Relaxed structures from a DFT study of interstitial O near the interface of HfO2/SiO2 on Si(001)

They can include metastable forms and reference structures, such as a clean host or a free molecule. Learned potentials proposed many of the starting structures, and made any amorphous part.

A periodic cell (H4Hf33O131Si122, charge -2), relaxed in r2SCAN:
290
Lattice="10.8885 0 0 0 10.8885 0 1.0762 -0.3654 37.9438" pbc="T T T"
O 2.841 2.733 0.163
O 8.302 8.11 0.192
Si 4.017 3.863 0.298
Si 9.442 9.271 0.251
Si 1.57 1.748 0.446
Si 1.982 7.054 0.365
Si 4.088 9.391 0.439
Si 7.168 6.984 0.493
Si 7.487 1.797 0.553
Si 9.165 3.581 0.618
Si 0.227 8.155 1.544
Si 2.809 0.056 1.634
Si 8.468 0.024 1.712
Si 5.663 2.783 1.662
Si 3.007 5.472 1.726
Si 8.283 5.392 1.798
Si 5.62 8.204 1.769
Si 0.083 2.776 1.886
Si 4.264 1.38 2.997
Si 9.771 6.798 3.007
Si 1.518 9.529 3.018
Si 1.552 4.166 3.1
Si 4.328 6.804 3.148
Si 7.03 9.579 3.07
Si 9.766 1.292 3.212
Si 6.917 4.103 3.176
Si 5.626 0.032 4.415
Si 2.927 2.742 4.406
Si 2.904 8.191 4.416
Si 8.401 8.17 4.396
Si 8.34 2.707 4.47
Si 0.203 5.5 4.468
Si 0.248 10.838 4.516
Si 5.638 5.467 4.558
Si 1.605 1.371 5.819
Si 6.981 1.361 5.825
Si 4.254 4.079 5.84
Si 9.727 4.094 5.81
Si 1.566 6.846 5.823
Si 7.056 6.834 5.836
Si 4.285 9.541 5.799
Si 9.738 9.496 5.83
Si 2.953 0.017 7.202
Si 8.37 -0.009 7.16
Si 0.216 2.731 7.168
Si 5.643 2.733 7.189
Si 2.915 5.47 7.179
Si 8.391 5.452 7.213
Si 0.208 8.162 7.213
Si 5.666 8.187 7.18
Si 9.73 1.36 8.521
Si 1.565 4.113 8.539
Si 4.31 6.798 8.546
Si 4.321 1.377 8.574
Si 7.006 4.081 8.566
Si 9.752 6.807 8.595
Si 1.581 9.525 8.557
Si 7.045 9.528 8.556
Si 5.719 0.022 9.91
Si 11.067 -0.019 9.888
Si 8.38 2.712 9.914
Si 2.957 2.784 9.892
Si 5.658 5.443 9.948
Si 11.113 5.445 9.947
Si 2.965 8.164 9.914
Si 8.375 8.16 9.961
Si 1.569 1.387 11.144
Si 4.392 9.518 11.234
Si 7.048 1.362 11.336
Si 9.707 4.094 11.278
Si 1.593 6.822 11.298
Si 7.034 6.765 11.339
Si 9.725 9.536 11.336
Si 4.294 4.108 11.353
Si 3.005 0.07 12.425
Si 11.1 2.689 12.527
Si 5.684 2.723 12.699
Si 8.404 5.427 12.737
Si 2.937 5.501 12.727
Si 11.092 8.145 12.661
Si 5.715 8.174 12.696
Si 8.353 -0.026 12.763
Si 1.704 9.592 13.748
Si 1.535 4.02 13.902
Si 4.337 1.261 13.956
Si 9.805 1.365 13.992
Si 7.024 4.016 14.143
Si 9.929 6.671 14.092
Si 4.285 6.91 14.12
Si 7.074 9.446 14.223
Si 0.621 0.235 15.114
Si 2.744 2.495 15.131
Si 5.941 5.767 15.342
Si 3.284 8.764 15.266
Si 5.142 10.358 15.286
Si 8.76 2.912 15.412
O 9.524 4.345 15.463
Si 8.393 7.8 15.488
O 1.679 1.364 15.644
Si 11.104 4.953 15.584
O 7.151 6.772 15.793
H 1.16 6.061 15.969
O 3.286 3.273 16.452
O 11.187 10.293 16.484
H 5.393 -0.05 16.676
O 2.439 8.661 16.709
O 5.249 5.394 16.781
O 8.8 2.158 16.884
O 9.046 8.116 16.988
O 11.276 4.077 17.081
Si 1.342 9.579 17.507
O 6.995 3.635 17.591
Si 3.079 3.57 18.027
Si 5.765 4.537 18.035
O 10.743 6.345 18.039
Si 8.066 2.618 18.277
Si 9.999 7.743 18.255
Si 0.687 4.992 18.379
O 2.331 4.968 18.403
O 2.215 10.61 18.391
O 11.221 8.781 18.487
O 4.57 3.654 18.631
O 2.38 2.33 18.754
O 7.213 1.356 18.876
O 6.281 5.459 19.256
Si 2.017 0.936 19.438
O 8.895 3.295 19.467
O 9.101 7.645 19.626
O 11.326 1.047 19.783
O 11.13 4.643 19.894
O 6.53 9.938 20.007
Si 7.381 0.435 20.191
O 8.983 0.135 20.358
O 2.878 0.651 20.774
Si 6.287 5.153 20.827
Si 10.269 0.885 20.959
Hf 9.723 4.232 21.149
Si 9.232 7.844 21.228
O 5.186 4.081 21.358
Hf 5.879 8.713 21.384
O 7.72 4.755 21.461
O 6.041 6.595 21.504
O 6.977 1.133 21.59
O 3.161 5.715 21.634
O 3.969 8.232 21.711
O 10.268 8.922 21.658
O 9.951 2.296 21.78
O 7.8 8.275 21.94
O 9.496 6.416 22.041
O 2.777 3.108 22.117
Si 3.817 4.331 22.157
O 1.427 7.614 22.205
O 10.946 0.219 22.283
Si 2.929 7.159 22.318
O 5.216 10.286 22.554
Hf 3.127 0.976 22.681
O 11.09 4.49 22.926
Hf 7.542 6.385 23.125
Hf 11.524 9.239 23.139
O 2.546 9.944 23.282
Hf 6.479 0.827 23.484
O 4.801 1.941 23.548
O 1.554 1.695 23.661
Hf 10.351 1.541 23.846
O 3.772 4.554 23.811
O 6.332 4.912 23.829
O 5.819 7.576 23.91
O 8.313 1.921 23.965
Hf 1.748 3.739 24.023
O 3.311 7.191 23.975
O 8.741 4.81 24.088
Hf 4.392 9.169 24.157
Hf 10.401 5.974 24.331
O 8.673 7.351 24.548
O 11.346 7.876 24.66
O 10.521 10.617 24.726
O 6.3 10.085 24.763
Hf 4.959 5.935 24.933
Hf 7.435 3.565 24.98
O 3.823 0.231 25.142
O 1.328 5.471 25.116
O 10.948 2.958 25.215
O 6.466 1.635 25.517
Hf 4.439 2.238 25.692
O 2.598 2.991 25.82
Hf 2.008 7.257 25.95
O 5.514 4.023 25.996
O 3.55 8.679 25.962
O 6.622 6.37 26.311
O 3.634 5.983 26.447
O 9.904 5.989 26.379
Hf 8.443 7.391 26.539
Hf 6.788 -0.203 26.646
O 8.476 9.587 26.609
Hf 10.454 10.333 26.763
O 1.445 0.695 26.878
O 7.918 3.752 26.882
O 1.263 9.109 26.887
Hf 3.063 10.415 26.934
O 9.851 1.36 27.059
Hf 0.898 2.63 27.093
O 4.484 1.145 27.425
O 5.667 9.366 27.527
Hf 6.469 4.957 27.867
O 10.033 7.91 27.89
O 1.743 6.765 27.98
O 10.347 3.875 28.122
O 7.152 1.15 28.156
Hf 8.794 2.489 28.329
O 2.178 3.766 28.265
Hf 3.353 5.444 28.442
O 8.13 6.111 28.398
O 4.832 3.835 28.559
Hf 10.073 5.858 28.589
O 5.15 6.52 28.773
Hf 0.833 8.509 28.942
O 2.831 9.631 28.885
O 10.568 10.285 28.868
Hf 5.487 1.883 29.202
Hf 5.523 8.487 29.321
O 0.845 1.866 29.365
O 7.23 3.481 29.376
O 5.295 -0.199 29.87
O 3.592 1.585 29.938
O 11.018 6.964 30.083
O 9.186 1.859 30.229
Hf 2.247 3.036 30.174
O 7.231 8.359 30.191
O 2.753 5.189 30.327
Hf 10.809 0.496 30.554
Hf 3.458 10.46 30.581
O 9.494 4.633 30.732
O 4.32 8.561 30.925
O 0.937 9.394 30.862
O 5.782 2.546 31.25
Hf 7.859 3.272 31.342
O 1.834 0.886 31.659
O 1 3.727 31.69
Si 7.621 8.489 31.76
O 3.458 3.483 32.03
Si 10.508 4.532 31.968
O 9.097 7.947 32.006
O 7.028 4.957 32.062
Hf 11.083 7.913 32.079
O 7.386 10.014 32.238
O 9.819 0.104 32.269
O 2.327 7.27 32.256
Hf 2.437 5.243 32.423
Si 4.754 2.668 32.506
O 7.777 1.76 32.618
O 11.15 5.872 32.599
O 6.481 7.632 32.632
O 3.142 9.901 32.761
Si 8.337 0.281 32.887
O 4.141 1.211 32.917
O 4.686 6.017 32.928
Hf 3.986 8.005 32.948
Si 2.648 0.532 33.04
Si 6.338 6.007 33.039
O 9.723 3.636 33.104
O 5.36 3.365 33.858
O 11.1 8.732 33.898
O 1.838 0.821 34.372
O 2.382 5.243 34.395
O 8.171 0.089 34.516
O 7.121 5.921 34.478
Si 9.923 3.477 34.751
O 3.356 7.661 34.822
O 11.451 2.939 35.124
O 9.192 7.499 35.237
O 8.744 2.522 35.27
O 9.546 4.941 35.318
Si 10.694 8.159 35.34
O 3.424 2.583 35.369
Si 5.054 2.834 35.38
Si 2.388 6.487 35.424
Si 7.753 1.261 35.547
O 6.141 1.605 35.521
Si 1.893 2.005 35.487
Si 8.404 6.103 35.468
O 11.763 7.003 35.713
O 5.397 3.825 36.636
O 10.76 9.235 36.594
O 2.817 5.918 36.894
O 8.106 0.791 37.049
O 1.814 1.306 36.951
O 7.78 6.047 36.972
H 10.741 3.65 37.243
H 5.82 9.6 37.177
O 4.093 7.885 37.892

A periodic cell (H4Hf33O131Si122), relaxed in r2SCAN:
290
Lattice="10.8885 0 0 0 10.8885 0 1.0762 -0.3654 37.9438" pbc="T T T"
O 2.847 2.738 0.134
O 8.307 8.123 0.185
Si 4.029 3.86 0.277
Si 9.457 9.272 0.251
Si 1.587 1.738 0.409
Si 1.997 7.048 0.367
Si 4.094 9.39 0.401
Si 7.196 6.976 0.484
Si 7.507 1.802 0.557
Si 9.177 3.584 0.592
Si 0.234 8.149 1.529
Si 2.82 0.056 1.599
Si 5.667 2.784 1.637
Si 8.48 0.024 1.703
Si 3.024 5.467 1.712
Si 5.625 8.2 1.726
Si 0.095 2.77 1.842
Si 8.302 5.39 1.783
Si 4.262 1.384 2.961
Si 9.775 6.799 2.985
Si 1.52 9.536 2.982
Si 7.025 9.579 3.031
Si 6.915 4.111 3.14
Si 1.552 4.164 3.059
Si 4.334 6.813 3.116
Si 9.775 1.302 3.182
Si 5.618 0.034 4.368
Si 2.918 2.743 4.362
Si 8.333 2.714 4.42
Si 0.203 5.495 4.428
Si 2.9 8.196 4.371
Si 8.393 8.172 4.355
Si 5.635 5.473 4.519
Si 0.247 10.84 4.479
Si 4.271 9.552 5.747
Si 1.594 1.377 5.774
Si 6.968 1.372 5.766
Si 4.238 4.089 5.786
Si 9.712 4.097 5.756
Si 7.044 6.844 5.79
Si 1.554 6.854 5.768
Si 9.724 9.503 5.782
Si 2.937 0.023 7.148
Si 8.348 0.004 7.096
Si 5.623 2.738 7.123
Si 11.075 2.728 7.107
Si 2.893 5.478 7.117
Si 8.378 5.458 7.15
Si 5.646 8.201 7.12
Si 11.08 8.164 7.155
Si 4.301 1.388 8.509
Si 9.701 1.359 8.467
Si 1.523 4.123 8.457
Si 6.986 4.09 8.485
Si 4.276 6.822 8.473
Si 9.726 6.814 8.531
Si 1.555 9.535 8.492
Si 7.013 9.557 8.485
Si 11.036 -0.024 9.83
Si 8.334 2.71 9.838
Si 2.905 2.788 9.79
Si 5.631 5.462 9.837
Si 5.685 0.034 9.854
Si 11.076 5.442 9.876
Si 2.934 8.185 9.85
Si 8.35 8.194 9.866
Si 1.542 1.385 11.063
Si 4.244 4.134 11.198
Si 9.668 4.078 11.193
Si 1.554 6.83 11.209
Si 6.967 6.838 11.205
Si 4.345 9.546 11.183
Si 7.01 1.374 11.278
Si 9.683 9.538 11.283
Si 2.951 0.087 12.389
Si 11.058 2.662 12.439
Si 8.319 5.475 12.546
Si 5.574 2.749 12.55
Si 2.942 5.536 12.591
Si 5.67 8.202 12.63
Si 11.08 8.153 12.602
Si 8.312 -0.022 12.713
Si 1.542 4.039 13.707
Si 1.686 9.575 13.735
Si 4.271 1.317 13.906
Si 9.866 1.25 13.928
Si 6.8 4.235 13.876
Si 9.72 6.757 13.967
Si 4.203 6.972 14.039
Si 7.007 9.48 14.168
O 7.606 3.271 14.912
Si 2.633 2.513 15.065
Si 10.976 5.141 15.119
Si 0.618 0.137 15.162
Si 3.282 8.803 15.231
Si 5.101 10.422 15.233
Si 5.777 5.824 15.287
Si 9.011 2.716 15.463
Si 8.239 7.822 15.478
O 1.587 1.378 15.611
O 10.003 3.978 15.806
O 7.027 6.771 15.759
H 0.899 5.824 16.15
O 3.061 3.331 16.401
H 5.367 -0.007 16.627
O 11.232 10.236 16.576
O 5.134 5.363 16.71
O 2.515 8.653 16.704
O 8.598 1.951 16.837
O 8.919 8.047 16.967
Si 1.307 9.355 17.56
O 6.687 3.567 17.747
Si 2.682 3.349 17.974
O 10.11 5.901 18.015
Si 8.011 2.707 18.146
Si 5.454 4.576 18.078
O 1.185 3.998 18.177
Si 9.815 7.484 18.211
O 11.241 8.245 18.24
O 2.733 1.847 18.544
O 3.994 4.08 18.625
O 9.327 3.507 18.701
Si 10.618 4.527 18.738
O 1.981 10.239 18.735
O 7.392 1.648 19.177
O 6.06 5.492 19.271
Si 2.12 0.75 19.544
O 9.03 7.72 19.642
O 0.637 1.312 19.921
O 6.703 10.095 20.02
Si 7.584 0.551 20.329
O 10.845 4.848 20.297
O 9.193 0.282 20.383
Si 6.426 5.184 20.817
O 2.991 0.582 20.892
Si 10.434 1.051 21.056
O 7.868 4.549 21.146
Si 9.229 7.991 21.234
Hf 6.021 8.819 21.346
O 5.314 4.165 21.452
O 6.398 6.672 21.489
O 10.393 8.966 21.581
O 3.278 5.761 21.676
O 7.206 1.135 21.772
Hf 9.769 4.48 21.848
O 10.061 2.43 21.905
O 4.165 8.24 21.887
O 9.364 6.594 22.107
O 7.886 8.568 22.064
O 2.89 3.141 22.186
Si 3.919 4.372 22.209
O 1.57 7.701 22.163
O 11.057 0.285 22.345
Si 3.035 7.19 22.379
O 5.396 10.294 22.617
Hf 3.193 1.037 22.809
Hf 0.711 9.239 23.132
O 11.324 4.817 23.177
Hf 7.607 6.634 23.329
O 2.6 9.962 23.307
Hf 6.607 0.829 23.62
O 4.944 1.966 23.623
O 1.62 1.813 23.744
O 6.495 5.016 23.833
O 3.863 4.61 23.866
Hf 10.46 1.544 23.966
O 8.889 4.866 23.964
O 5.899 7.62 24.03
O 8.441 1.992 24.062
O 3.365 7.215 24.057
Hf 4.448 9.194 24.148
Hf 1.876 3.826 24.196
Hf 10.449 6.038 24.75
O 11.479 7.832 24.671
O 10.65 10.606 24.745
O 8.737 7.449 24.799
O 6.235 10.125 24.941
Hf 7.532 3.615 25.027
Hf 5.064 5.932 24.994
O 3.741 0.339 25.076
O 11.027 3.068 25.274
O 1.397 5.482 25.491
O 6.608 1.663 25.602
Hf 4.567 2.204 25.755
O 2.741 3.011 25.92
O 5.612 4.015 25.939
Hf 2.172 7.317 26.023
O 3.731 8.771 26.05
O 6.71 6.277 26.338
O 3.779 6.025 26.519
O 8.616 9.771 26.545
O 9.803 5.996 26.622
Hf 6.829 -0.252 26.806
Hf 8.31 7.586 26.796
Hf 10.535 10.424 26.8
O 1.47 0.775 26.86
O 8.015 3.761 26.924
O 1.292 9.119 26.881
Hf 3.033 10.474 26.919
O 9.94 1.455 27.055
Hf 0.951 2.713 27.173
O 4.706 0.88 27.378
O 6.514 8.801 27.584
Hf 6.521 4.913 27.901
O 9.985 7.942 28.035
O 1.96 6.904 28.084
O 7.286 1.126 28.232
O 10.405 3.915 28.218
O 2.254 3.787 28.334
Hf 8.891 2.498 28.395
O 4.917 3.654 28.449
Hf 3.387 5.468 28.501
O 8.033 6.171 28.559
Hf 9.965 5.855 28.763
O 5.233 6.376 28.865
O 2.779 9.721 28.88
O 10.63 10.333 28.884
Hf 0.844 8.512 28.988
Hf 5.609 1.879 29.222
O 0.935 1.863 29.358
O 7.306 3.47 29.418
Hf 5.772 8.314 29.408
O 5.419 10.474 29.672
O 3.739 1.504 29.914
O 11.08 6.935 30.125
Hf 2.363 2.966 30.214
O 9.293 1.888 30.291
O 2.918 5.109 30.391
O 7.387 8.191 30.386
Hf 3.616 10.359 30.532
Hf 10.906 0.489 30.596
O 9.539 4.671 30.747
O 4.406 8.464 30.902
O 0.927 9.361 30.897
O 5.854 2.506 31.251
Hf 7.933 3.247 31.407
O 1.948 0.858 31.614
O 1.056 3.69 31.659
Si 10.579 4.506 31.964
Si 7.714 8.399 31.954
O 3.501 3.377 32.085
O 7.073 4.931 32.08
Hf 11.167 7.867 32.147
O 9.175 7.838 32.218
O 9.883 0.088 32.285
O 2.395 7.212 32.268
O 7.464 9.949 32.319
Si 4.832 2.598 32.523
Hf 2.515 5.185 32.466
O 7.809 1.704 32.633
O 11.237 5.814 32.632
O 3.213 9.836 32.709
O 6.5 7.589 32.772
Si 8.409 0.244 32.927
O 4.263 1.114 32.896
Si 2.748 0.474 33.001
O 4.722 5.941 32.951
Hf 4.056 7.951 32.969
O 9.755 3.594 33.066
Si 6.372 5.935 33.099
O 5.441 3.317 33.854
O 11.196 8.722 33.935
O 1.921 0.775 34.319
O 2.433 5.197 34.428
O 7.181 5.829 34.512
O 8.258 0.065 34.55
Si 9.975 3.439 34.727
O 3.41 7.615 34.825
O 11.499 2.881 35.067
O 9.251 7.466 35.242
O 3.479 2.539 35.33
O 8.777 2.514 35.256
O 9.634 4.914 35.282
Si 1.947 1.957 35.441
Si 5.106 2.798 35.379
Si 2.433 6.451 35.445
Si 10.748 8.139 35.363
O 6.19 1.569 35.528
Si 8.48 6.059 35.472
Si 7.803 1.243 35.559
O 11.815 6.981 35.735
O 5.43 3.81 36.618
O 10.798 9.226 36.6
O 1.85 1.27 36.906
O 2.858 5.881 36.91
O 7.856 5.993 36.972
O 8.151 0.781 37.058
H 5.816 9.595 37.132
H 10.74 3.64 37.207
O 4.086 7.889 37.874

A periodic cell (H4Hf33O131Si122, charge -2), relaxed in r2SCAN:
290
Lattice="10.8885 0 0 0 10.8885 0 1.0762 -0.3654 37.9438" pbc="T T T"
O 2.91 2.718 0.162
O 8.369 8.105 0.209
Si 9.51 9.264 0.224
Si 4.081 3.855 0.26
Si 2.05 7.037 0.326
Si 1.64 1.725 0.401
Si 4.162 9.376 0.385
Si 7.558 1.791 0.529
Si 7.245 6.965 0.472
Si 9.238 3.569 0.578
Si 0.298 8.142 1.5
Si 2.884 0.04 1.582
Si 5.731 2.78 1.622
Si 8.539 0.016 1.679
Si 3.075 5.46 1.687
Si 5.686 8.19 1.723
Si 0.152 2.756 1.838
Si 8.361 5.374 1.767
Si 4.334 1.366 2.939
Si 1.62 4.149 3.042
Si 9.846 6.783 2.957
Si 1.589 9.514 2.963
Si 7.096 9.566 3.016
Si 6.986 4.091 3.132
Si 4.395 6.792 3.098
Si 9.837 1.28 3.166
Si 2.99 2.724 4.341
Si 8.467 8.153 4.332
Si 5.691 0.016 4.351
Si 8.407 2.691 4.412
Si 0.273 5.479 4.407
Si 2.97 8.176 4.355
Si 5.702 5.455 4.502
Si 0.318 10.82 4.458
Si 9.798 4.073 5.741
Si 1.631 6.827 5.75
Si 4.35 9.526 5.728
Si 7.044 1.345 5.752
Si 1.671 1.353 5.752
Si 4.314 4.063 5.769
Si 7.123 6.82 5.768
Si 9.801 9.478 5.761
Si 3.017 -0.001 7.124
Si 8.428 -0.024 7.079
Si 0.28 2.708 7.097
Si 5.701 2.711 7.106
Si 8.458 5.43 7.127
Si 2.974 5.452 7.102
Si 0.272 8.138 7.13
Si 5.728 8.173 7.103
Si 9.787 1.335 8.441
Si 4.382 1.357 8.49
Si 1.629 4.091 8.458
Si 7.069 4.059 8.463
Si 4.365 6.786 8.457
Si 9.814 6.78 8.502
Si 1.643 9.502 8.462
Si 7.098 9.524 8.471
Si 11.131 -0.051 9.791
Si 5.764 0.003 9.834
Si 8.418 2.68 9.817
Si 3.025 2.763 9.803
Si 5.722 5.423 9.826
Si 8.44 8.148 9.841
Si 3.024 8.155 9.824
Si 11.164 5.413 9.854
Si 1.636 1.35 11.033
Si 9.752 4.049 11.168
Si 4.393 4.081 11.238
Si 1.66 6.787 11.181
Si 7.069 6.784 11.19
Si 4.433 9.508 11.164
Si 9.787 9.499 11.228
Si 7.098 1.333 11.255
Si 3.046 0.063 12.363
Si 11.134 2.615 12.397
Si 11.188 8.133 12.546
Si 8.409 -0.077 12.648
Si 5.754 2.711 12.629
Si 8.407 5.421 12.553
Si 3.042 5.487 12.573
Si 5.765 8.152 12.595
Si 1.613 3.995 13.665
Si 1.755 9.572 13.697
Si 4.36 1.288 13.896
Si 9.856 1.277 13.886
Si 9.82 6.76 13.901
Si 7.076 4.096 14.024
Si 4.338 6.894 14.01
Si 7.105 9.441 14.116
Si 2.697 2.479 15.044
Si 11.029 5.122 15.041
Si 0.63 0.129 15.12
Si 8.792 2.909 15.156
Si 3.4 8.776 15.162
Si 5.211 10.386 15.186
Si 5.901 5.746 15.321
Si 8.338 7.794 15.431
O 1.634 1.344 15.543
O 9.943 4 15.603
O 7.132 6.74 15.725
H 0.989 5.741 16.08
O 3.1 3.285 16.384
O 8.222 2.128 16.463
O 11.283 10.177 16.499
H 5.471 -0.077 16.59
O 2.668 8.716 16.638
O 5.119 5.457 16.714
O 9.047 8.033 16.885
Si 1.396 9.317 17.483
O 6.544 3.618 17.717
O 10.13 5.769 17.742
Si 2.632 3.319 17.948
Si 7.856 2.691 17.953
O 0.543 8.06 18.005
O 1.111 3.913 18.056
Si 5.361 4.655 18.11
Si 9.981 7.351 18.058
O 2.648 1.827 18.522
O 9.235 3.412 18.451
O 3.888 4.142 18.595
Si 10.525 4.425 18.591
O 1.945 10.219 18.686
O 7.325 1.528 18.892
O 6.002 5.555 19.279
Si 1.992 0.734 19.524
O 9.362 7.478 19.527
O 11.348 1.21 19.811
O 10.664 4.785 20.135
O 6.504 10.235 20.117
Si 7.357 0.721 20.314
O 8.955 0.417 20.46
O 2.818 0.625 20.874
Si 6.251 5.342 20.875
Si 10.294 1.069 21.026
Si 9.427 7.839 21.113
O 7.783 4.967 21.313
O 5.229 4.184 21.398
O 10.371 9.043 21.423
O 7.893 8.035 21.545
O 6.84 1.6 21.551
O 5.958 6.713 21.639
O 3.256 5.878 21.663
Hf 6.136 9.068 21.654
O 10.018 2.496 21.813
Hf 9.756 4.51 21.844
O 1.574 7.803 22.125
O 4.153 8.451 22.053
O 2.827 3.234 22.16
Si 3.86 4.462 22.199
O 9.697 6.619 22.218
O 10.919 0.329 22.32
Si 3.049 7.315 22.384
O 4.926 -0.211 22.673
Hf 3.195 1.074 22.78
O 7.371 10.092 22.822
O 11.307 4.776 23.115
Hf 7.577 6.586 23.131
Hf 11.501 9.295 23.081
Hf 6.604 0.871 23.442
O 2.416 10.065 23.36
O 1.552 1.874 23.706
O 4.811 2.131 23.693
O 3.813 4.716 23.849
Hf 10.421 1.596 23.938
O 8.853 4.855 23.882
O 6.445 5.048 23.857
O 8.417 2.083 23.958
O 5.906 7.699 24.018
O 3.305 7.284 24.078
Hf 1.869 3.847 24.176
Hf 4.306 9.32 24.157
Hf 10.4 6.092 24.614
O 11.404 7.898 24.631
O 10.62 -0.21 24.743
O 8.642 7.425 24.677
Hf 7.48 3.633 24.99
Hf 5.045 6.052 24.961
O 5.931 10.228 25.037
O 3.553 0.432 25.116
O 10.976 3.122 25.271
O 1.329 5.543 25.416
O 6.608 1.711 25.538
Hf 4.54 2.258 25.689
O 2.692 3.064 25.924
O 5.571 4.077 25.983
Hf 2.089 7.371 25.98
O 3.618 8.828 26.067
O 6.632 6.361 26.354
O 8.552 9.801 26.425
O 3.719 6.092 26.498
O 9.748 6.065 26.523
Hf 6.768 -0.182 26.73
Hf 8.25 7.635 26.664
Hf 10.456 10.457 26.76
O 1.385 0.828 26.925
O 7.971 3.812 26.901
O 1.214 9.176 26.875
Hf 2.978 10.555 26.903
O 9.864 1.494 27.034
Hf 0.897 2.768 27.122
O 4.682 0.929 27.375
O 6.504 8.867 27.583
Hf 6.457 4.953 27.86
O 9.928 8.008 27.958
O 1.848 6.921 28.055
O 7.228 1.178 28.217
O 10.35 3.965 28.193
O 2.186 3.847 28.322
Hf 8.827 2.548 28.351
Hf 3.328 5.529 28.448
O 4.844 3.717 28.495
O 8 6.191 28.521
Hf 9.925 5.928 28.638
O 5.172 6.436 28.849
Hf 11.666 8.569 28.943
O 2.715 9.73 28.882
O 10.553 10.379 28.883
Hf 5.549 1.912 29.171
O 0.885 1.922 29.398
O 7.246 3.511 29.402
Hf 5.758 8.357 29.366
O 5.363 10.493 29.672
O 3.686 1.521 29.912
O 10.976 7 30.098
Hf 2.345 3.015 30.173
O 9.222 1.907 30.271
O 2.868 5.175 30.374
O 7.358 8.219 30.387
Hf 3.561 10.372 30.508
Hf 10.855 0.534 30.567
O 9.496 4.652 30.78
O 4.386 8.485 30.904
O 0.889 9.397 30.881
O 5.83 2.501 31.243
Hf 7.895 3.267 31.353
O 1.919 0.867 31.632
O 1.053 3.715 31.66
Si 7.681 8.447 31.944
Si 10.561 4.51 31.963
O 3.498 3.426 32.061
O 7.057 4.952 32.089
Hf 11.126 7.887 32.082
O 9.139 7.899 32.249
O 9.859 0.129 32.287
O 2.364 7.247 32.26
O 7.425 9.999 32.312
Hf 2.486 5.217 32.415
Si 4.812 2.626 32.503
O 11.21 5.839 32.608
O 7.797 1.762 32.666
O 3.213 9.864 32.728
O 6.485 7.628 32.784
Si 8.385 0.29 32.908
O 4.23 1.167 32.941
Hf 4.041 7.978 32.921
Si 2.729 0.496 32.997
O 4.715 5.971 32.955
O 9.799 3.596 33.111
Si 6.361 5.97 33.089
O 5.429 3.34 33.847
O 11.206 8.717 33.916
O 1.92 0.791 34.339
O 2.417 5.209 34.405
O 8.253 0.083 34.542
O 7.183 5.857 34.512
Si 9.997 3.453 34.744
O 3.411 7.639 34.821
O 11.516 2.898 35.13
O 8.81 2.524 35.309
O 9.64 4.922 35.32
O 9.264 7.477 35.263
Si 10.77 8.139 35.333
Si 1.964 1.967 35.449
O 3.491 2.559 35.375
Si 5.116 2.816 35.358
Si 2.445 6.465 35.406
Si 7.817 1.258 35.546
O 6.205 1.596 35.542
Si 8.486 6.071 35.459
O 11.831 6.993 35.761
O 5.454 3.823 36.613
O 10.817 9.234 36.585
O 1.887 1.263 36.922
O 2.89 5.883 36.88
O 7.865 6.007 36.973
O 8.158 0.768 37.053
H 5.894 9.581 37.124
H 10.826 3.653 37.216
O 4.161 7.871 37.868
